Relaxed structures: Pbca HfO2(010) on R-3 SbI3(10-11)

4 cells of HfO2(010) on 2 of SbI3(10-11), with [10-1] along [1-210]; the film is strained by +3.4% and −1.0% in the plane and −0.8% along its normal. The learned potential PET-MAD placed the film on the substrate, for up to three pairs of terminations. DFT then relaxed up to 6 Å on each side of the interface, with the rest of the substrate held and the rest of the film rigid, and the same atoms of each slab alone.

The interface (64 Hf, 36 I, 128 O and 12 Sb atoms), relaxed in r2SCAN+rVV10:
240
Lattice="7.4315 0 0 0 14.4773 0 0 0 51.2" pbc="T T F"
I 2.483 4.489 6.506
I 6.199 11.727 6.506
I 4.872 1.205 7.577
I 1.156 8.444 7.577
Sb 3.454 6.519 8.098
Sb 7.169 13.757 8.098
I 6.118 5.066 8.67
I 2.403 12.304 8.67
I 1.197 1.866 9.705
I 4.913 9.104 9.705
Sb 3.475 0.235 10.103
Sb 7.19 7.474 10.103
I 2.492 5.694 10.591
I 6.208 12.932 10.591
I 4.919 2.458 11.698
I 1.203 9.697 11.698
I 6.228 6.297 12.706
I 2.512 13.535 12.706
I 1.276 3.093 13.744
I 4.992 10.332 13.744
Sb 3.716 1.423 14.242
Sb 0 8.662 14.242
I 2.479 6.952 14.817
I 6.195 14.19 14.817
I 4.952 3.711 15.735
I 1.237 10.95 15.735
Sb 0 2.001 16.309
Sb 3.716 9.24 16.309
I 2.44 0.331 16.807
I 6.156 7.569 16.807
I 1.203 4.366 17.845
I 4.919 11.604 17.845
I 6.115 1.002 18.785
I 2.545 8.176 18.845
I 1.258 12.122 19.774
I 5.071 5.102 19.97
Sb 7.311 3.434 20.204
Sb 3.583 10.673 20.378
I 2.402 1.547 20.658
I 6.058 8.856 21.825
I 4.917 12.861 21.898
I 1.425 5.403 21.954
I 2.333 9.33 22.82
Sb 7.406 11.083 22.882
Sb 2.435 2.985 23.33
I 7.102 2.424 23.839
I 4.609 5.405 24.216
I 2.312 14.206 24.323
O 7.027 10.864 24.803
O 4.602 1.907 25.437
O 2.322 3.345 25.431
O 0.569 5.492 25.464
O 3.828 9.014 25.517
O 6.19 14.062 25.502
O 6.301 7.793 25.588
O 2.353 11.325 25.608
Hf 4.538 0.2 26.438
Hf 4.579 7.456 26.432
Hf 4.08 3.461 26.542
Hf 0.679 3.867 26.534
Hf 0.649 10.907 26.459
Hf 0.363 7.047 26.644
Hf 3.961 10.633 26.6
Hf 0.362 14.439 26.569
O 0.565 1.831 27.368
O 6.098 3.583 27.368
O 2.351 7.161 27.421
O 0.644 9.092 27.393
O 6.002 10.773 27.44
O 4.312 12.719 27.382
O 4.312 5.476 27.452
O 2.356 14.438 27.479
O 0.495 12.659 27.615
O 4.246 1.835 27.94
O 2.376 3.629 27.888
O 6.114 0.05 27.957
O 0.532 5.403 28.009
O 6.139 7.19 27.993
O 4.293 8.995 27.988
O 2.431 10.797 28.047
Hf 2.28 1.648 28.822
Hf 6.255 1.957 28.84
Hf 5.961 5.273 28.843
Hf 2.574 5.558 28.814
Hf 2.302 8.859 28.841
Hf 6.266 9.174 28.827
Hf 5.969 12.507 28.778
Hf 2.592 12.792 28.777
O 7.038 10.889 29.747
O 3.311 0.007 29.79
O 0.539 0.95 29.756
O 7.021 3.622 29.78
O 4.258 4.518 29.764
O 3.323 7.226 29.795
O 0.554 8.165 29.759
O 4.273 11.818 29.761
O 5.176 1.819 30.549
O 1.426 12.679 30.47
O 6.13 13.59 30.536
O 2.41 2.724 30.552
O 1.474 5.431 30.556
O 6.118 6.337 30.576
O 5.199 9.065 30.557
O 2.422 9.941 30.59
Hf 4.407 0.118 31.497
Hf 4.135 3.472 31.494
Hf 0.691 3.737 31.497
Hf 0.419 7.091 31.494
Hf 4.407 7.357 31.497
Hf 4.135 10.71 31.494
Hf 0.691 10.976 31.497
Hf 0.419 14.33 31.494
O 2.432 0.065 32.393
O 0.486 1.781 32.397
O 6.148 3.685 32.393
O 4.202 5.4 32.397
O 2.432 7.304 32.393
O 0.486 9.019 32.397
O 6.148 10.923 32.393
O 4.202 12.639 32.397
O 6.159 0.046 32.865
O 4.215 1.766 32.868
O 2.443 3.665 32.865
O 0.499 5.385 32.868
O 6.159 7.285 32.865
O 4.215 9.005 32.868
O 2.443 10.904 32.865
O 0.499 12.624 32.868
Hf 2.239 1.712 33.766
Hf 6.228 1.975 33.767
Hf 5.955 5.332 33.766
Hf 2.512 5.594 33.767
Hf 2.239 8.951 33.766
Hf 6.228 9.213 33.767
Hf 5.955 12.57 33.766
Hf 2.512 12.833 33.767
O 1.452 0.012 34.706
O 0.518 2.726 34.701
O 5.167 3.632 34.706
O 4.234 6.345 34.701
O 1.452 7.251 34.706
O 0.518 9.964 34.701
O 5.167 10.87 34.706
O 4.234 13.584 34.701
O 6.091 0.916 35.504
O 3.31 1.822 35.498
O 2.375 4.536 35.504
O 7.026 5.441 35.498
O 6.091 8.155 35.504
O 3.31 9.061 35.498
O 2.375 11.774 35.504
O 7.026 12.68 35.498
Hf 4.371 0.166 36.438
Hf 4.099 3.519 36.439
Hf 0.656 3.785 36.438
Hf 0.383 7.139 36.439
Hf 4.371 7.404 36.438
Hf 4.099 10.758 36.439
Hf 0.656 11.024 36.438
Hf 0.383 14.377 36.439
O 0.587 1.857 37.34
O 6.072 3.575 37.336
O 4.303 5.476 37.34
O 2.357 7.194 37.336
O 0.587 9.095 37.34
O 6.072 10.814 37.336
O 4.303 12.715 37.34
O 2.357 14.433 37.336
O 4.291 1.873 37.812
O 2.346 3.59 37.806
O 0.575 5.492 37.812
O 6.061 7.21 37.806
O 4.291 9.111 37.812
O 2.346 10.829 37.806
O 0.575 12.731 37.812
O 6.061 14.448 37.806
Hf 2.278 1.665 38.71
Hf 6.266 1.926 38.708
Hf 5.994 5.284 38.71
Hf 2.551 5.545 38.708
Hf 2.278 8.903 38.71
Hf 6.266 9.164 38.708
Hf 5.994 12.523 38.71
Hf 2.551 12.784 38.708
O 0.55 0.905 39.641
O 4.266 4.524 39.641
O 0.55 8.143 39.641
O 4.266 11.763 39.641
O 3.336 0.01 39.657
O 7.052 3.629 39.657
O 3.336 7.248 39.657
O 7.052 10.867 39.657
O 5.162 1.829 40.44
O 1.446 5.449 40.44
O 5.162 9.068 40.44
O 1.446 12.687 40.44
O 2.393 2.752 40.457
O 6.109 6.371 40.457
O 2.393 9.99 40.457
O 6.109 13.609 40.457
Hf 4.426 0.167 41.396
Hf 4.089 3.45 41.392
Hf 0.711 3.786 41.396
Hf 0.374 7.07 41.392
Hf 4.426 7.405 41.396
Hf 4.089 10.689 41.392
Hf 0.711 11.025 41.396
Hf 0.374 14.309 41.392
O 2.429 0.002 42.207
O 0.551 1.781 42.204
O 6.145 3.622 42.207
O 4.266 5.401 42.204
O 2.429 7.241 42.207
O 0.551 9.02 42.204
O 6.145 10.86 42.207
O 4.266 12.639 42.204
O 4.157 1.775 42.838
O 0.441 5.394 42.838
O 4.157 9.014 42.838
O 0.441 12.633 42.838
O 6.153 0.102 42.855
O 2.437 3.721 42.855
O 6.153 7.34 42.855
O 2.437 10.959 42.855
Hf 2.078 1.645 43.617
Hf 6.311 2.122 43.628
Hf 5.794 5.265 43.617
Hf 2.595 5.741 43.628
Hf 2.078 8.884 43.617
Hf 6.311 9.361 43.628
Hf 5.794 12.503 43.617
Hf 2.595 12.98 43.628
O 0.547 2.369 44.645
O 4.263 5.988 44.645
O 0.547 9.607 44.645
O 4.263 13.227 44.645
O 5.571 3.617 44.679
O 1.855 7.236 44.679
O 5.571 10.856 44.679
O 1.855 14.475 44.679

The strained slab of Pbca HfO2(010) alone (64 Hf and 128 O atoms), relaxed in r2SCAN+rVV10:
192
Lattice="7.4315 0 0 0 14.4773 0 0 0 33.6" pbc="T T F"
O 6.118 0.596 7.294
O 3.655 1.788 7.255
O 2.403 4.215 7.294
O 7.371 5.407 7.255
O 6.118 7.835 7.294
O 3.655 9.026 7.255
O 2.403 11.454 7.294
O 7.371 12.645 7.255
Hf 4.446 0.296 8.274
Hf 3.931 3.436 8.287
Hf 0.73 3.915 8.274
Hf 0.216 7.055 8.287
Hf 4.446 7.534 8.274
Hf 3.931 10.674 8.287
Hf 0.73 11.154 8.274
Hf 0.216 14.294 8.287
O 0.57 1.899 9.069
O 6.001 3.566 9.081
O 4.286 5.518 9.069
O 2.285 7.186 9.081
O 0.57 9.138 9.069
O 6.001 10.805 9.081
O 4.286 12.757 9.069
O 2.285 14.424 9.081
O 4.278 1.794 9.705
O 2.398 3.572 9.707
O 0.562 5.414 9.705
O 6.113 7.191 9.707
O 4.278 9.033 9.705
O 2.398 10.81 9.707
O 0.562 12.652 9.705
O 6.113 14.43 9.707
Hf 2.22 1.628 10.515
Hf 6.27 1.957 10.51
Hf 5.936 5.247 10.515
Hf 2.555 5.577 10.51
Hf 2.22 8.866 10.515
Hf 6.27 9.196 10.51
Hf 5.936 12.486 10.515
Hf 2.555 12.815 10.51
O 3.293 0.001 11.467
O 0.527 0.922 11.453
O 7.009 3.62 11.467
O 4.243 4.542 11.453
O 3.293 7.239 11.467
O 0.527 8.161 11.453
O 7.009 10.859 11.467
O 4.243 11.78 11.453
O 5.186 1.8 12.254
O 2.399 2.693 12.267
O 1.47 5.419 12.254
O 6.114 6.313 12.267
O 5.186 9.039 12.254
O 2.399 9.932 12.267
O 1.47 12.658 12.254
O 6.114 13.551 12.267
Hf 4.393 0.104 13.195
Hf 4.121 3.457 13.193
Hf 0.677 3.723 13.195
Hf 0.405 7.077 13.193
Hf 4.393 7.342 13.195
Hf 4.121 10.696 13.193
Hf 0.677 10.962 13.195
Hf 0.405 14.315 13.193
O 2.418 0.051 14.092
O 0.472 1.766 14.096
O 6.134 3.67 14.092
O 4.188 5.386 14.096
O 2.418 7.29 14.092
O 0.472 9.005 14.096
O 6.134 10.909 14.092
O 4.188 12.624 14.096
O 6.145 0.031 14.564
O 4.201 1.752 14.567
O 2.429 3.651 14.564
O 0.485 5.371 14.567
O 6.145 7.27 14.564
O 4.201 8.99 14.567
O 2.429 10.889 14.564
O 0.485 12.61 14.567
Hf 2.225 1.698 15.464
Hf 6.214 1.96 15.465
Hf 5.941 5.317 15.464
Hf 2.498 5.58 15.465
Hf 2.225 8.937 15.464
Hf 6.214 9.199 15.465
Hf 5.941 12.556 15.464
Hf 2.498 12.818 15.465
O 0.504 2.711 16.399
O 5.153 3.617 16.405
O 4.22 6.331 16.399
O 1.437 7.237 16.405
O 0.504 9.95 16.399
O 5.153 10.856 16.405
O 4.22 13.569 16.399
O 1.437 14.475 16.405
O 6.077 0.902 17.203
O 3.296 1.808 17.196
O 2.361 4.521 17.203
O 7.012 5.427 17.196
O 6.077 8.14 17.203
O 3.296 9.046 17.196
O 2.361 11.76 17.203
O 7.012 12.666 17.196
Hf 4.357 0.151 18.136
Hf 4.085 3.505 18.137
Hf 0.641 3.771 18.136
Hf 0.369 7.124 18.137
Hf 4.357 7.39 18.136
Hf 4.085 10.744 18.137
Hf 0.641 11.009 18.136
Hf 0.369 14.363 18.137
O 0.573 1.842 19.038
O 6.058 3.561 19.035
O 4.288 5.462 19.038
O 2.342 7.18 19.035
O 0.573 9.081 19.038
O 6.058 10.799 19.035
O 4.288 12.7 19.038
O 2.342 14.419 19.035
O 4.277 1.858 19.51
O 2.332 3.576 19.505
O 0.561 5.478 19.51
O 6.047 7.195 19.505
O 4.277 9.097 19.51
O 2.332 10.815 19.505
O 0.561 12.716 19.51
O 6.047 14.434 19.505
Hf 2.264 1.65 20.408
Hf 6.252 1.911 20.407
Hf 5.98 5.269 20.408
Hf 2.537 5.531 20.407
Hf 2.264 8.889 20.408
Hf 6.252 9.15 20.407
Hf 5.98 12.508 20.408
Hf 2.537 12.769 20.407
O 0.536 0.89 21.34
O 4.252 4.51 21.34
O 0.536 8.129 21.34
O 4.252 11.748 21.34
O 7.038 3.614 21.355
O 3.322 7.234 21.355
O 7.038 10.853 21.355
O 3.322 14.472 21.355
O 5.148 1.815 22.139
O 1.432 5.434 22.139
O 5.148 9.054 22.139
O 1.432 12.673 22.139
O 2.379 2.737 22.155
O 6.095 6.356 22.155
O 2.379 9.976 22.155
O 6.095 13.595 22.155
Hf 4.412 0.152 23.095
Hf 4.075 3.436 23.09
Hf 0.697 3.772 23.095
Hf 0.359 7.055 23.09
Hf 4.412 7.391 23.095
Hf 4.075 10.675 23.09
Hf 0.697 11.01 23.095
Hf 0.359 14.294 23.09
O 0.536 1.767 23.902
O 6.131 3.607 23.905
O 4.252 5.386 23.902
O 2.415 7.227 23.905
O 0.536 9.006 23.902
O 6.131 10.846 23.905
O 4.252 12.625 23.902
O 2.415 14.465 23.905
O 4.143 1.76 24.537
O 0.427 5.38 24.537
O 4.143 8.999 24.537
O 0.427 12.618 24.537
O 6.139 0.087 24.554
O 2.423 3.706 24.554
O 6.139 7.326 24.554
O 2.423 10.945 24.554
Hf 2.064 1.631 25.316
Hf 6.296 2.107 25.327
Hf 5.78 5.25 25.316
Hf 2.581 5.727 25.327
Hf 2.064 8.87 25.316
Hf 6.296 9.346 25.327
Hf 5.78 12.489 25.316
Hf 2.581 12.966 25.327
O 0.533 2.354 26.343
O 4.249 5.973 26.343
O 0.533 9.593 26.343
O 4.249 13.212 26.343
O 5.557 3.603 26.377
O 1.841 7.222 26.377
O 5.557 10.841 26.377
O 1.841 14.461 26.377

The interface (64 Hf, 36 I, 128 O and 12 Sb atoms), relaxed in r2SCAN+rVV10:
240
Lattice="7.4315 0 0 0 14.4773 0 0 0 53.76" pbc="T T F"
I 1.231 0.634 7.267
I 4.947 7.873 7.267
I 5.016 1.2 9.335
I 1.3 8.438 9.335
Sb 3.906 7 9.658
Sb 0.19 14.238 9.658
I 6.288 5.059 10.36
I 2.572 12.298 10.36
I 1.198 1.8 11.281
I 4.914 9.038 11.281
Sb 0.161 7.197 11.927
Sb 3.877 14.436 11.927
I 2.444 5.616 12.466
I 6.16 12.854 12.466
I 4.919 2.458 13.442
I 1.203 9.697 13.442
I 6.228 6.297 14.45
I 2.512 13.535 14.45
I 1.276 3.093 15.487
I 4.992 10.332 15.487
Sb 3.716 1.423 15.986
Sb 0 8.662 15.986
I 2.479 6.952 16.56
I 6.195 14.19 16.56
I 4.952 3.711 17.478
I 1.237 10.95 17.478
Sb 0 2.001 18.052
Sb 3.716 9.24 18.052
I 2.44 0.331 18.551
I 6.156 7.569 18.551
I 1.203 4.366 19.589
I 4.919 11.604 19.589
I 2.498 8.199 20.514
I 6.259 0.908 20.558
I 1.405 12.316 21.69
I 4.96 5.004 21.819
Sb 7.387 3.346 22.074
Sb 3.687 10.792 22.07
I 2.673 1.723 22.324
I 6.465 8.753 22.661
I 1.219 5.372 23.839
I 5.031 12.668 23.767
Sb 3.731 3.55 24.212
I 6.136 1.911 24.421
Sb 5.92 9.673 25.468
I 1.632 10.384 25.556
I 4.56 7.095 25.848
I 2.188 1.739 26.044
O 2.712 5.17 27.183
O 0.733 6.838 27.247
O 4.704 3.433 27.286
O 6.756 9.035 27.256
O 4.688 10.43 27.255
O 6.768 1.629 27.404
O 3.336 12.694 27.354
O 0.713 13.662 27.486
Hf 2.424 6.814 28.24
Hf 2.941 10.985 28.195
Hf 2.99 3.621 28.301
Hf 2.425 14.129 28.327
Hf 6.626 7.254 28.356
Hf 6.639 0.036 28.498
Hf 6.243 3.227 28.463
Hf 6.229 10.533 28.579
O 2.639 8.852 29.14
O 0.887 3.533 29.207
O 6.37 5.267 29.159
O 4.592 7.144 29.222
O 0.876 10.775 29.177
O 4.616 14.412 29.238
O 2.656 1.603 29.266
O 6.314 12.468 29.266
O 2.682 5.292 29.724
O 0.823 7.12 29.739
O 4.561 3.49 29.801
O 6.385 8.881 29.773
O 4.5 10.739 29.752
O 2.619 12.524 29.752
O 6.377 1.672 29.891
O 0.821 14.405 29.852
Hf 0.68 5.165 30.619
Hf 4.678 5.467 30.62
Hf 4.331 8.749 30.605
Hf 1.018 9.068 30.598
Hf 0.669 12.403 30.639
Hf 4.631 12.711 30.638
Hf 4.367 1.535 30.654
Hf 0.992 1.864 30.656
O 2.684 2.567 31.596
O 7.341 3.506 31.587
O 6.394 6.182 31.557
O 3.615 7.093 31.585
O 2.678 9.782 31.566
O 7.34 10.71 31.555
O 6.37 13.421 31.578
O 3.608 14.323 31.593
O 1.757 5.298 32.349
O 5.453 8.921 32.348
O 0.808 0.787 32.397
O 5.436 1.681 32.4
O 4.521 4.41 32.377
O 0.814 8.003 32.352
O 4.514 11.626 32.368
O 1.742 12.525 32.364
Hf 6.514 0.023 33.308
Hf 6.242 3.376 33.31
Hf 2.798 3.642 33.308
Hf 2.526 6.996 33.31
Hf 6.514 7.262 33.308
Hf 6.242 10.615 33.31
Hf 2.798 10.881 33.308
Hf 2.526 14.234 33.31
O 2.731 1.714 34.211
O 0.786 3.429 34.206
O 6.447 5.333 34.211
O 4.501 7.048 34.206
O 2.731 8.953 34.211
O 0.786 10.668 34.206
O 6.447 12.572 34.211
O 4.501 14.287 34.206
O 6.434 1.728 34.682
O 4.49 3.449 34.679
O 2.719 5.348 34.682
O 0.775 7.068 34.679
O 6.434 8.967 34.682
O 4.49 10.687 34.679
O 2.719 12.586 34.682
O 0.775 14.307 34.679
Hf 4.421 1.52 35.58
Hf 0.979 1.782 35.579
Hf 0.706 5.139 35.58
Hf 4.694 5.401 35.579
Hf 4.421 8.758 35.58
Hf 0.979 9.021 35.579
Hf 0.706 12.378 35.58
Hf 4.694 12.64 35.579
O 2.7 0.769 36.514
O 1.766 3.482 36.52
O 6.415 4.388 36.514
O 5.482 7.101 36.52
O 2.7 8.008 36.514
O 1.766 10.721 36.52
O 6.415 11.627 36.514
O 5.482 14.34 36.52
O 7.339 1.673 37.311
O 4.558 2.578 37.317
O 3.623 5.292 37.311
O 0.842 6.198 37.317
O 7.339 8.911 37.311
O 4.558 9.817 37.317
O 3.623 12.53 37.311
O 0.842 13.436 37.317
Hf 6.278 3.329 38.251
Hf 2.834 3.594 38.252
Hf 2.562 6.948 38.251
Hf 6.55 7.214 38.252
Hf 6.278 10.568 38.251
Hf 2.834 10.833 38.252
Hf 2.562 14.187 38.251
Hf 6.55 14.452 38.252
O 0.861 3.539 39.15
O 4.577 7.158 39.15
O 0.861 10.777 39.15
O 4.577 14.397 39.15
O 2.631 1.638 39.153
O 6.347 5.257 39.153
O 2.631 8.877 39.153
O 6.347 12.496 39.153
O 6.358 1.622 39.625
O 4.588 3.523 39.62
O 2.642 5.241 39.625
O 0.872 7.143 39.62
O 6.358 8.861 39.625
O 4.588 10.762 39.62
O 2.642 12.48 39.625
O 0.872 14.381 39.62
Hf 4.383 1.569 40.521
Hf 0.94 1.83 40.523
Hf 0.667 5.188 40.521
Hf 4.655 5.449 40.523
Hf 4.383 8.807 40.521
Hf 0.94 9.069 40.523
Hf 0.667 12.427 40.521
Hf 4.655 12.688 40.523
O 2.668 2.59 41.454
O 7.313 3.485 41.47
O 6.383 6.209 41.454
O 3.598 7.104 41.47
O 2.668 9.829 41.454
O 7.313 10.724 41.47
O 6.383 13.448 41.454
O 3.598 14.343 41.47
O 0.824 0.743 42.27
O 5.487 1.665 42.253
O 4.54 4.362 42.27
O 1.772 5.285 42.253
O 0.824 7.982 42.27
O 5.487 8.904 42.253
O 4.54 11.601 42.27
O 1.772 12.523 42.253
Hf 6.56 0.044 43.205
Hf 6.223 3.328 43.209
Hf 2.844 3.663 43.205
Hf 2.507 6.947 43.209
Hf 6.56 7.283 43.205
Hf 6.223 10.566 43.209
Hf 2.844 10.902 43.205
Hf 2.507 14.186 43.209
O 2.667 1.713 44.017
O 0.789 3.492 44.02
O 6.383 5.332 44.017
O 4.505 7.112 44.02
O 2.667 8.952 44.017
O 0.789 10.731 44.02
O 6.383 12.571 44.017
O 4.505 14.35 44.02
O 6.492 1.72 44.652
O 4.497 3.393 44.668
O 2.776 5.339 44.652
O 0.781 7.012 44.668
O 6.492 8.958 44.652
O 4.497 10.632 44.668
O 2.776 12.578 44.652
O 0.781 14.251 44.668
Hf 4.339 1.373 45.441
Hf 1.14 1.849 45.43
Hf 0.623 4.992 45.441
Hf 4.855 5.469 45.43
Hf 4.339 8.611 45.441
Hf 1.14 9.088 45.43
Hf 0.623 12.231 45.441
Hf 4.855 12.707 45.43
O 2.671 1.126 46.458
O 1.362 3.497 46.492
O 6.386 4.745 46.458
O 5.078 7.116 46.492
O 2.671 8.365 46.458
O 1.362 10.736 46.492
O 6.386 11.984 46.458
O 5.078 14.355 46.492
